Relaxed crystal structures

Nb3AsTe3 (P63/m), relaxed in PBEsol:
{"group": "P6_3/m", "cell": {"a": 10.378, "c": 3.522}, "sites": [["Nb", "6h", 0.5038, 0.126, 0.25], ["As", "2c", "1/3", "2/3", 0.25], ["Te", "6h", 0.3301, 0.2757, 0.25]]}

Nb3Te2 (I4/mmm), no spin, relaxed in r2SCAN+rVV10:
{"group": "I4/mmm", "cell": {"a": 3.503, "c": 18.376}, "sites": [["Nb", "2a", 0, 0, 0], ["Nb", "4e", 0, 0, 0.4179], ["Te", "4e", 0, 0, 0.1623]]}

Nb2Ni5Te6 (P-1), relaxed in r2SCAN+rVV10:
{"group": "P-1", "cell": {"a": 7.498, "b": 8.284, "c": 10.598, "alpha": 66.92, "beta": 89.87, "gamma": 63.39}, "sites": [["Ni", "2i", 0.0672, 0.1138, 0.4297], ["Ni", "2i", 0.1154, 0.0105, 0.0868], ["Ni", "2i", 0.2659, 0.7174, 0.0042], ["Ni", "2i", 0.3766, 0.9866, 0.9109], ["Ni", "2i", 0.4298, 0.8833, 0.5718], ["Nb", "2i", 0.1236, 0.0024, 0.7094], ["Nb", "2i", 0.3754, 1.0011, 0.2984], ["Te", "2i", 0.0052, 0.2575, 0.8291], ["Te", "2i", 0.0208, 0.6987, 0.8401], ["Te", "2i", 0.2386, 0.274, 0.5012], ["Te", "2i", 0.2593, 0.7244, 0.4948], ["Te", "2i", 0.4697, 0.3097, 0.1595], ["Te", "2i", 0.499, 0.2416, 0.8311]]}

Nb4PTe4 (Pbam), no spin, relaxed in r2SCAN+rVV10:
{"group": "Pbam", "cell": {"a": 10.549, "b": 18.378, "c": 4.843}, "sites": [["Nb", "4g", 0.0631, 0.1163, 0], ["Nb", "4g", 0.2046, 0.9657, 0], ["Nb", "4h", 0.1001, 0.8927, 0.5], ["Nb", "4h", 0.1878, 0.0581, 0.5], ["P", "4e", 0, 0, 0.2499], ["Te", "4g", 0.1747, 0.8128, 0], ["Te", "4g", 0.1677, 0.602, 0], ["Te", "4h", 0.106, 0.2057, 0.5], ["Te", "4h", 0.1431, 0.437, 0.5]]}
